Relaxed structures from a DFT study of these cases:
- an O vacancy with added H near the interface of Al2O3 on Si(001)
- an O vacancy near the interface of Al2O3 on Si(001)

They can include metastable forms and reference structures, such as a clean host or a free molecule. Learned potentials proposed many of the starting structures, and made any amorphous part.

A periodic cell (Al54H5O92Si104, charge +1), relaxed in r2SCAN:
255
Lattice="10.8885 0 0 0 10.8885 0 0.0498 0.3116 31.9149" pbc="T T T"
O 1.44 4.243 0.013
O 4.028 7.089 0.104
Si 0.223 5.287 0.512
Si 5.102 5.923 0.537
Si 5.998 10.412 0.495
Si 8.356 2.569 0.553
Si 7.73 8.749 0.626
Si 10.678 0.424 0.681
Si 2.554 3.186 0.666
Si 3.035 8.246 0.715
Si 6.854 1.324 1.835
Si 1.371 6.95 1.79
Si 6.802 6.967 1.833
Si 1.427 1.541 1.931
Si 9.559 4.154 1.865
Si 9.481 9.68 1.874
Si 4.093 4.332 1.963
Si 4.307 9.668 1.997
Si 5.502 2.831 3.129
Si 8.2 5.58 3.146
Si 2.833 0.149 3.211
Si 0.026 8.302 3.155
Si 8.197 0.123 3.333
Si 10.892 2.842 3.3
Si 2.697 5.648 3.29
Si 5.539 8.257 3.362
Si 6.847 4.206 4.517
Si 9.552 6.947 4.54
Si 1.41 9.665 4.524
Si 4.147 1.531 4.572
Si 1.376 4.236 4.618
Si 4.098 6.945 4.649
Si 9.561 1.487 4.658
Si 6.876 9.631 4.687
Si 0.066 0.113 5.937
Si 2.763 2.865 5.937
Si 8.185 2.879 5.945
Si 5.485 5.549 5.921
Si 0.015 5.602 5.941
Si 2.742 8.328 5.948
Si 5.484 0.151 5.953
Si 8.241 8.272 5.987
Si 1.407 1.489 7.298
Si 6.843 1.507 7.316
Si 4.126 4.214 7.292
Si 9.553 4.232 7.299
Si 6.841 6.911 7.302
Si 1.395 6.953 7.303
Si 4.11 9.678 7.299
Si 9.604 9.653 7.31
Si 8.231 0.136 8.646
Si 0.026 2.853 8.644
Si 2.77 5.578 8.641
Si 5.477 8.302 8.639
Si 2.758 0.13 8.663
Si 5.469 2.866 8.657
Si 8.206 5.575 8.668
Si 0.054 8.308 8.673
Si 4.108 1.501 9.999
Si 9.567 1.494 10.04
Si 1.391 4.221 9.99
Si 6.849 4.209 10.01
Si 4.129 6.935 10.011
Si 9.57 6.955 10.008
Si 1.405 9.66 10.037
Si 6.861 9.66 9.989
Si 5.516 0.168 11.317
Si 2.721 2.836 11.345
Si 0.041 5.595 11.346
Si 0.047 0.129 11.404
Si 8.179 2.852 11.39
Si 5.532 5.595 11.36
Si 2.748 8.27 11.373
Si 8.212 8.304 11.369
Si 4.14 4.193 12.611
Si 4.167 9.671 12.607
Si 9.542 4.262 12.686
Si 1.382 1.505 12.777
Si 6.815 1.496 12.775
Si 1.374 6.92 12.76
Si 6.922 6.92 12.764
Si 9.563 9.642 12.755
Si 2.818 5.504 13.976
Si 5.503 8.341 13.979
Si 2.822 10.951 14.001
Si 8.229 0.161 14.124
Si 5.418 2.902 14.08
Si 10.818 2.911 14.067
Si 8.284 5.57 14.19
Si 10.87 8.259 14.153
Si 4.147 6.955 15.238
Si 1.443 4.171 15.342
Si 4.046 1.5 15.424
Si 7.01 9.486 15.384
Si 1.419 9.664 15.355
Si 9.458 1.602 15.539
Si 6.79 4.247 15.47
Si 9.625 6.888 15.693
H 6.073 10.315 16.401
Si 0.449 0.579 16.46
Si 2.144 2.272 16.553
Si 2.688 8.139 16.594
Si 5.668 5.923 16.661
Si 0.568 5.773 16.773
Si 5.774 0.967 16.91
Si 7.631 2.534 16.855
Si 8.003 8.055 17.023
O 1.603 7.006 17.159
O 6.794 6.961 17.328
O 3.62 8.752 17.74
H 4.893 5.354 17.78
H 0.233 0.25 17.9
O 2.249 2.365 18.21
O 0.507 5.008 18.224
O 8.469 8.81 18.362
O 5.647 0.715 18.522
O 7.615 2.77 18.507
Al 1.171 3.619 19.303
Al 1.822 0.886 19.373
O 1.802 10.021 19.43
O 8.921 0.596 19.487
Al 7.238 1.13 19.455
Al 3.532 8.686 19.47
O 2.585 4.692 19.643
O 0.48 2.025 19.768
O 7.872 5.603 19.791
Al 1.217 6.072 19.761
O 5.287 7.726 19.805
O 5.527 4.694 19.89
Al 8.668 9.671 19.924
O 2.25 7.549 20.02
Al 6.243 6.291 20.079
O 10.693 7.197 20.063
Al 7.26 3.797 20.212
Al 0.874 8.776 20.406
O 6.987 10.374 20.399
Al 4.834 0.704 20.459
O 3.145 1.324 20.456
O 6.213 2.115 20.519
O 4.413 9.869 20.461
Al 9.886 1.596 20.609
O 0.328 4.668 20.593
Al 9.088 6.639 20.625
Al 3.973 4.477 20.667
O 10.228 9.672 20.775
Al 5.936 9.003 20.906
O 8.802 2.962 20.954
O 8.1 8.153 21.022
O 4.207 3.193 21.85
O 6.196 6.517 21.853
O 3.444 5.598 22.022
O 10.558 0.942 22.104
O 6.907 4.026 22.093
O 1.391 9.196 22.139
Al 3.015 1.888 22.155
Al 10.522 4.654 22.181
O 9.083 5.711 22.156
O 5.06 0.823 22.275
Al 5.822 2.535 22.384
O 1.673 3.13 22.394
Al 10.666 10.032 22.556
O 6.197 9.202 22.7
Al 4.721 6.518 22.79
Al 8.378 3.121 22.851
Al 8.2 8.445 22.853
O 7.386 1.684 23.009
Al 2.269 4.677 23.004
Al 7.232 5.577 23.125
O 0.809 5.682 23.08
O 10 8.28 23.134
Al 6.684 10.955 23.058
O 10.126 3.26 23.211
O 4.009 8.022 23.237
O 2.139 0.874 23.282
O 8.363 10.199 23.32
Al 0.538 1.96 23.37
Al 2.436 8.778 23.448
Al 0.039 7.042 23.997
O 7.67 7.167 23.955
O 5.503 5.589 24.05
O 5.346 2.759 24.172
O 8.041 4.35 24.255
Al 4.959 9.209 24.325
O 10.84 10.66 24.303
O 3.024 4.168 24.486
O 1.482 7.862 24.623
O 5.775 10.808 24.645
O 3.194 9.788 24.734
Al 4.77 4.255 24.828
Al 9.198 10.431 24.894
Al 2.003 0.421 25.046
Al 5.008 1.381 25.196
O 0.978 2.123 25.191
O 10.262 6.154 25.362
Al 8.876 5.06 25.596
O 5.698 8.261 25.645
O 3.343 1.552 25.674
Al 7.397 7.672 25.652
O 8.586 9.004 25.751
Al 2.281 3.153 25.858
O 8.567 0.578 26.212
Al 1.993 8.445 26.26
O 7.703 6.076 26.435
O 1.416 10.22 26.477
O 4.495 4.354 26.581
O 1.836 4.906 26.577
O 5.807 1.956 26.666
O 9.868 4.212 26.811
O 3.458 7.432 26.792
Al 0.272 5.736 26.942
Al 3.367 5.701 27.122
Al 7.339 1.337 27.19
O 0.789 7.511 27.217
Al 5.183 8.097 27.431
Al 8.22 9.724 27.402
O 7.222 8.264 27.687
O 2.702 2.87 27.754
Al 4.697 2.857 27.761
Al 0.386 10.833 27.789
Al 9.655 2.962 27.99
O 9.92 9.698 28.02
O 7.942 2.639 28.163
Al 7.592 6.561 28.171
O 7.048 10.863 28.245
O 10.604 1.507 28.335
O 5.633 6.521 28.276
O 4.666 9.426 28.367
O 9.419 6.86 28.523
Al 10.628 8.104 28.526
O 0.496 5.207 28.703
O 4.39 1.341 28.836
Al 1.883 4.174 28.914
O 3.295 5.26 28.899
Al 2.663 1.515 28.975
O 5.586 3.758 29.015
O 1.773 10.907 28.963
Al 5.433 10.742 29.132
O 7.941 5.204 29.293
Al 4.992 5.388 29.448
Al 7.279 3.614 29.54
Al 9.786 5.387 29.624
O 9.872 3.493 29.683
O 1.61 2.667 29.919
O 0.558 8.533 29.931
Al 10.814 2.054 30.19
Al 1.379 9.911 30.402
O 5.697 10.893 30.846
O 0.355 0.399 31.032
O 5.548 5.561 31.05
O 7.523 3.143 31.163
O 10.26 6.002 31.169
H 8.197 8.685 31.155
H 3.428 2.885 31.503
O 2.618 9.622 31.515
O 9.773 1.975 31.888

A periodic cell (Al54H5O92Si104, charge +1), relaxed in r2SCAN:
255
Lattice="10.8885 0 0 0 10.8885 0 0.0498 0.3116 31.9149" pbc="T T T"
O 4.042 7.085 0.087
Si 0.249 5.299 0.512
Si 5.114 5.92 0.536
Si 6.006 10.424 0.486
Si 8.37 2.571 0.551
Si 7.733 8.754 0.615
Si 10.692 0.42 0.681
Si 2.567 3.195 0.665
Si 3.054 8.249 0.697
Si 6.862 1.329 1.83
Si 1.389 6.96 1.787
Si 6.81 6.971 1.828
Si 1.435 1.549 1.927
Si 9.576 4.159 1.855
Si 9.486 9.678 1.866
Si 4.099 4.338 1.967
Si 4.315 9.672 1.986
Si 5.506 2.831 3.127
Si 8.208 5.58 3.137
Si 0.03 8.302 3.149
Si 2.838 0.15 3.205
Si 8.201 0.121 3.327
Si 0.009 2.844 3.298
Si 2.703 5.653 3.291
Si 5.542 8.26 3.357
Si 6.85 4.208 4.509
Si 9.554 6.947 4.535
Si 1.411 9.668 4.517
Si 4.148 1.531 4.57
Si 1.378 4.239 4.617
Si 4.102 6.95 4.648
Si 9.561 1.488 4.651
Si 6.877 9.634 4.686
Si 0.063 0.113 5.931
Si 2.762 2.865 5.935
Si 8.181 2.876 5.938
Si 5.486 5.547 5.916
Si 0.012 5.602 5.941
Si 2.738 8.329 5.944
Si 5.48 0.151 5.954
Si 8.24 8.27 5.984
Si 1.402 1.488 7.294
Si 6.837 1.511 7.316
Si 4.124 4.215 7.289
Si 9.543 4.23 7.293
Si 6.837 6.909 7.299
Si 1.389 6.957 7.302
Si 4.103 9.676 7.299
Si 9.6 9.655 7.307
Si 8.221 0.133 8.644
Si 10.901 2.849 8.634
Si 2.766 5.58 8.637
Si 5.468 8.296 8.636
Si 2.744 0.126 8.663
Si 5.463 2.868 8.661
Si 8.196 5.567 8.668
Si 0.046 8.31 8.674
Si 4.101 1.492 9.994
Si 9.555 1.492 10.036
Si 1.377 4.219 9.97
Si 6.834 4.215 10.024
Si 4.121 6.934 10.016
Si 9.558 6.952 10
Si 1.392 9.659 10.047
Si 6.85 9.653 9.985
Si 5.497 0.15 11.316
Si 2.701 2.829 11.32
Si 0.037 5.597 11.33
Si 0.02 0.123 11.411
Si 8.161 2.84 11.39
Si 5.519 5.608 11.383
Si 2.745 8.272 11.382
Si 8.193 8.29 11.365
Si 4.104 4.185 12.592
Si 4.16 9.662 12.637
Si 9.525 4.275 12.658
Si 1.369 1.505 12.761
Si 6.801 1.468 12.77
Si 1.365 6.918 12.755
Si 6.885 6.962 12.8
Si 9.529 9.628 12.756
Si 5.365 2.863 14.039
Si 10.811 2.928 14.025
Si 2.802 5.498 13.976
Si 2.815 10.972 14.004
Si 10.86 8.256 14.142
Si 5.51 8.399 14.072
Si 8.147 10.96 14.142
Si 8.272 5.579 14.165
Si 4.149 6.932 15.243
Si 1.421 4.169 15.339
Si 1.426 9.651 15.344
Si 9.476 1.544 15.42
Si 6.773 4.195 15.373
Si 4.076 1.455 15.465
Si 6.797 9.671 15.641
Si 9.587 6.918 15.678
Si 0.443 0.573 16.417
Si 2.15 2.261 16.533
Si 7.553 2.327 16.573
Si 5.699 5.87 16.634
Si 2.681 8.119 16.593
Si 0.53 5.789 16.757
Si 5.799 0.617 16.858
Si 7.955 8.093 17.01
O 1.577 7.008 17.161
O 6.834 6.889 17.318
H 4.946 5.28 17.765
O 3.607 8.706 17.769
H 0.13 0.311 17.851
O 2.216 2.365 18.201
O 0.476 5.033 18.221
O 7.501 2.767 18.293
H 6.644 3.235 18.35
O 8.469 8.775 18.386
O 5.564 0.668 18.592
Al 1.67 0.881 19.283
Al 1.146 3.642 19.254
O 1.544 10.059 19.319
Al 3.712 8.356 19.445
O 8.85 0.669 19.545
Al 7.134 1.04 19.502
O 2.586 4.683 19.615
O 0.4 2.081 19.703
O 5.396 7.628 19.706
Al 1.197 6.069 19.762
O 5.557 4.654 19.928
O 7.942 5.55 19.878
Al 8.658 9.661 19.908
O 2.266 7.514 20.024
Al 6.303 6.212 20.083
O 10.705 7.213 20.094
Al 4.597 0.398 20.379
Al 0.867 8.804 20.37
O 6.965 10.28 20.379
O 3 1.154 20.453
O 6.541 2.296 20.534
Al 7.443 3.868 20.509
O 4.357 9.587 20.539
Al 9.877 1.641 20.636
Al 3.968 4.434 20.638
O 0.334 4.685 20.594
Al 9.143 6.63 20.715
O 10.166 9.643 20.798
Al 6.019 8.846 20.944
O 9.018 3.135 21.133
O 8.063 8.103 21.056
O 4.169 3.059 21.723
O 6.167 6.524 21.854
O 5.22 0.736 22.028
O 10.622 0.939 22.045
O 3.445 5.511 22.033
Al 2.841 1.904 22.075
O 1.378 9.229 22.12
O 6.92 4.043 22.238
Al 10.473 4.469 22.165
O 9.096 5.685 22.24
Al 5.826 2.478 22.282
O 1.554 3.116 22.384
Al 10.632 10.037 22.528
O 6.22 9.141 22.726
Al 4.688 6.481 22.796
Al 8.208 8.434 22.884
O 7.391 1.665 23.044
Al 2.204 4.644 23
Al 6.692 10.921 22.973
Al 8.356 3.109 23.097
O 0.747 5.612 23.081
Al 7.222 5.597 23.212
O 3.993 7.998 23.226
O 10.003 8.285 23.155
O 2.191 0.884 23.336
O 8.37 10.201 23.265
O 10.103 3.176 23.424
Al 2.428 8.787 23.422
Al 0.457 1.807 23.514
Al 10.917 6.999 23.974
O 7.673 7.173 24
O 5.303 2.729 24.072
O 5.485 5.59 24.07
O 10.755 10.824 24.242
Al 4.973 9.183 24.305
O 3.007 4.112 24.449
O 7.998 4.362 24.387
O 1.474 7.858 24.588
O 5.75 10.815 24.551
O 3.214 9.765 24.736
Al 4.748 4.218 24.784
Al 9.144 10.505 24.863
Al 2.15 0.451 25.109
Al 5.074 1.397 25.175
O 1.048 2.066 25.291
O 10.263 6.181 25.388
O 3.439 1.568 25.748
Al 8.893 5.095 25.669
Al 7.408 7.707 25.696
O 5.707 8.281 25.655
O 8.561 9.075 25.728
Al 2.302 3.179 25.895
O 8.574 0.653 26.189
Al 2.004 8.447 26.224
O 1.428 10.228 26.438
O 4.48 4.348 26.542
O 1.851 4.943 26.525
O 7.714 6.113 26.477
O 5.874 2.018 26.622
O 9.903 4.24 26.849
O 3.47 7.44 26.78
Al 0.304 5.757 26.949
Al 3.369 5.709 27.109
Al 7.375 1.391 27.205
O 0.81 7.534 27.206
Al 5.174 8.112 27.43
Al 8.236 9.762 27.401
Al 4.716 2.872 27.729
O 7.254 8.297 27.688
O 2.703 2.915 27.776
Al 0.411 10.864 27.76
Al 9.69 2.988 28.023
O 9.942 9.726 27.985
O 7.975 2.677 28.191
Al 7.612 6.6 28.206
O 7.067 10.901 28.232
O 5.654 6.559 28.292
O 10.618 1.521 28.351
O 4.682 9.456 28.353
O 9.446 6.884 28.529
Al 10.648 8.134 28.509
O 0.542 5.238 28.711
O 4.416 1.364 28.798
O 3.313 5.285 28.891
O 1.799 10.927 28.935
Al 2.687 1.537 28.971
O 5.602 3.788 28.982
Al 1.907 4.195 28.994
Al 5.452 10.766 29.124
O 7.967 5.235 29.316
Al 5.005 5.411 29.445
Al 7.283 3.651 29.55
Al 9.819 5.415 29.633
O 9.925 3.523 29.705
O 1.639 2.663 29.945
O 0.574 8.563 29.913
Al 10.836 2.06 30.209
Al 1.408 9.931 30.384
O 5.706 10.917 30.835
O 0.385 0.404 31.03
O 5.56 5.549 31.049
H 8.194 8.688 31.142
O 7.54 3.148 31.157
O 10.29 6.038 31.172
H 3.456 2.896 31.51
O 2.653 9.62 31.483
O 9.783 1.968 31.88
O 1.515 4.568 31.898

A periodic cell (Al54H5O92Si104, charge +1), relaxed in r2SCAN:
255
Lattice="10.8885 0 0 0 10.8885 0 0.0498 0.3116 31.9149" pbc="T T T"
O 1.469 4.258 0.004
O 4.044 7.097 0.102
Si 0.249 5.3 0.514
Si 5.114 5.926 0.534
Si 6.008 10.436 0.492
Si 8.374 2.577 0.553
Si 7.74 8.77 0.631
Si 10.698 0.431 0.687
Si 2.573 3.2 0.68
Si 3.051 8.259 0.705
Si 6.867 1.342 1.842
Si 1.388 6.97 1.795
Si 6.812 6.982 1.834
Si 1.438 1.559 1.942
Si 9.576 4.17 1.863
Si 9.492 9.696 1.885
Si 4.107 4.35 1.98
Si 4.315 9.687 1.993
Si 5.518 2.848 3.145
Si 8.215 5.598 3.149
Si 2.847 0.168 3.221
Si 0.04 8.319 3.165
Si 8.208 0.143 3.345
Si 0.015 2.863 3.311
Si 2.71 5.671 3.303
Si 5.548 8.278 3.364
Si 6.861 4.23 4.53
Si 1.421 9.687 4.537
Si 4.158 1.549 4.59
Si 1.386 4.259 4.633
Si 9.562 6.966 4.553
Si 9.569 1.512 4.672
Si 4.109 6.972 4.663
Si 6.882 9.653 4.701
Si 5.497 5.574 5.935
Si 0.076 0.139 5.951
Si 5.492 0.172 5.979
Si 2.774 2.889 5.955
Si 8.197 2.906 5.965
Si 0.025 5.625 5.962
Si 8.25 8.294 6.002
Si 2.752 8.353 5.967
Si 1.415 1.514 7.318
Si 6.851 1.539 7.339
Si 4.136 4.243 7.31
Si 9.562 4.26 7.327
Si 6.849 6.936 7.322
Si 1.401 6.983 7.325
Si 4.114 9.7 7.331
Si 9.611 9.683 7.327
Si 2.759 0.159 8.694
Si 8.238 0.165 8.668
Si 0.036 2.878 8.67
Si 5.479 2.903 8.685
Si 2.782 5.61 8.663
Si 8.212 5.605 8.698
Si 0.061 8.342 8.697
Si 5.486 8.32 8.67
Si 4.119 1.532 10.023
Si 1.405 4.252 10.01
Si 9.569 7 10.034
Si 6.866 9.691 10.013
Si 9.572 1.523 10.067
Si 6.851 4.248 10.052
Si 4.137 6.956 10.052
Si 1.402 9.693 10.078
Si 5.519 0.195 11.344
Si 0.033 0.159 11.45
Si 2.741 2.873 11.37
Si 8.178 2.874 11.421
Si 0.05 5.635 11.351
Si 5.539 5.63 11.426
Si 2.765 8.309 11.408
Si 8.213 8.35 11.408
Si 4.161 4.197 12.679
Si 9.54 4.313 12.685
Si 4.18 9.71 12.659
Si 1.393 1.545 12.789
Si 6.826 1.501 12.814
Si 1.383 6.95 12.772
Si 6.901 7.008 12.824
Si 9.535 9.694 12.824
Si 10.842 2.976 14.047
Si 2.829 5.542 13.999
Si 2.83 11.006 14.035
Si 5.434 2.862 14.149
Si 5.526 8.45 14.093
Si 8.159 0.164 14.235
Si 8.286 5.629 14.18
Si 10.877 8.291 14.157
Si 4.136 7.013 15.258
Si 1.454 4.21 15.357
Si 6.79 4.292 15.447
Si 1.419 9.701 15.361
Si 4.066 1.471 15.543
Si 9.491 1.664 15.498
Si 9.606 6.955 15.683
Si 6.823 9.692 15.691
Si 0.442 0.623 16.424
Si 2.143 2.299 16.579
Si 5.663 5.941 16.643
Si 2.667 8.183 16.616
Si 0.54 5.826 16.751
H 6.768 1.556 16.903
Si 7.954 2.876 16.909
Si 5.596 0.414 17.017
Si 7.978 8.096 17.033
O 1.582 7.047 17.165
O 6.844 6.914 17.293
H 0.122 0.319 17.848
H 4.904 5.35 17.764
O 3.607 8.77 17.789
O 2.188 2.367 18.244
O 0.456 5.044 18.19
O 8.491 8.742 18.412
O 8.03 3.183 18.462
O 5.457 0.448 18.711
Al 1.598 0.86 19.277
Al 1.042 3.636 19.264
O 1.506 10.037 19.28
Al 3.748 8.266 19.436
O 8.752 0.564 19.599
O 2.487 4.66 19.648
O 5.438 7.606 19.593
Al 7.019 0.794 19.69
O 0.318 2.05 19.672
Al 1.168 6.055 19.755
O 5.453 4.667 19.855
O 7.933 5.559 19.86
Al 6.28 6.151 20.024
O 2.267 7.478 19.991
Al 8.655 9.54 19.979
O 10.708 7.215 20.093
Al 7.532 3.749 20.192
O 6.518 2.259 20.414
Al 0.876 8.784 20.362
Al 4.42 0.223 20.485
O 2.888 1.072 20.504
O 0.189 4.707 20.537
O 6.944 10.089 20.489
Al 9.82 1.569 20.63
Al 3.92 4.415 20.602
Al 9.178 6.53 20.72
O 4.299 9.409 20.674
O 10.189 9.628 20.811
O 9.016 3.071 21.139
O 8.145 8.027 21.109
Al 5.997 8.632 21.054
O 4.12 3.022 21.671
O 6.103 6.653 21.772
O 5.231 0.696 21.975
O 10.621 0.915 22.042
Al 2.729 1.962 22.05
O 3.445 5.504 22.009
O 6.915 4.047 22.084
O 1.399 9.22 22.12
Al 5.825 2.482 22.166
Al 10.531 4.391 22.179
O 1.488 3.22 22.285
O 9.114 5.616 22.262
Al 10.646 10.018 22.527
Al 4.678 6.462 22.78
O 6.208 9.104 22.798
O 7.378 1.642 22.938
Al 8.254 8.397 22.904
Al 6.69 10.892 22.942
Al 8.342 3.099 22.964
Al 2.213 4.67 22.988
Al 7.258 5.542 23.137
O 0.759 5.625 23.061
O 10.035 8.288 23.197
O 8.373 10.178 23.245
O 2.128 0.967 23.347
O 3.984 7.945 23.283
O 10.082 3.127 23.448
Al 2.442 8.769 23.425
Al 0.365 1.726 23.59
O 5.311 2.715 24.002
O 5.512 5.545 23.994
Al 0.045 6.983 23.983
O 7.68 7.117 23.974
O 7.973 4.309 24.328
Al 4.992 9.175 24.3
O 10.725 10.831 24.253
O 3.007 4.085 24.418
O 5.78 10.815 24.547
O 1.485 7.854 24.604
Al 4.762 4.192 24.736
O 3.24 9.82 24.657
Al 9.114 10.472 24.851
Al 2.188 0.452 25.104
Al 5.1 1.405 25.128
O 1.037 2.036 25.347
O 10.261 6.138 25.369
Al 8.879 5.042 25.612
O 3.465 1.581 25.723
Al 7.397 7.658 25.666
O 5.705 8.26 25.658
O 8.546 9.033 25.704
Al 2.309 3.166 25.88
O 8.56 0.604 26.193
Al 1.983 8.408 26.249
O 1.459 10.201 26.428
O 4.484 4.336 26.503
O 1.853 4.925 26.512
O 7.719 6.072 26.454
O 5.888 2.02 26.591
O 9.883 4.206 26.825
O 3.464 7.43 26.781
Al 0.286 5.717 26.932
Al 3.378 5.693 27.088
Al 7.365 1.363 27.197
O 0.789 7.497 27.208
Al 5.186 8.095 27.433
Al 8.228 9.736 27.377
Al 4.721 2.855 27.698
O 7.255 8.267 27.683
Al 0.416 10.848 27.736
O 2.718 2.9 27.763
Al 9.684 2.963 28.011
O 9.944 9.705 27.953
O 7.972 2.638 28.195
Al 7.615 6.566 28.183
O 7.055 10.871 28.222
O 10.619 1.5 28.345
O 5.654 6.527 28.272
O 4.684 9.419 28.381
O 9.438 6.862 28.532
Al 10.633 8.116 28.506
O 0.531 5.201 28.692
O 4.423 1.34 28.774
O 3.313 5.27 28.871
O 1.797 10.918 28.928
Al 2.695 1.523 28.958
O 5.598 3.765 28.971
Al 1.912 4.176 28.961
Al 5.453 10.745 29.126
O 7.962 5.206 29.304
Al 5.004 5.391 29.434
Al 7.28 3.622 29.543
Al 9.815 5.39 29.627
O 9.918 3.5 29.696
O 1.647 2.655 29.932
O 0.562 8.563 29.904
Al 10.843 2.048 30.196
Al 1.402 9.927 30.379
O 5.709 10.924 30.839
O 0.388 0.405 31.037
O 5.541 5.55 31.044
O 7.538 3.148 31.162
O 10.297 6.018 31.163
H 8.212 8.707 31.161
H 3.455 2.898 31.523
O 2.643 9.619 31.485
O 9.788 1.975 31.888
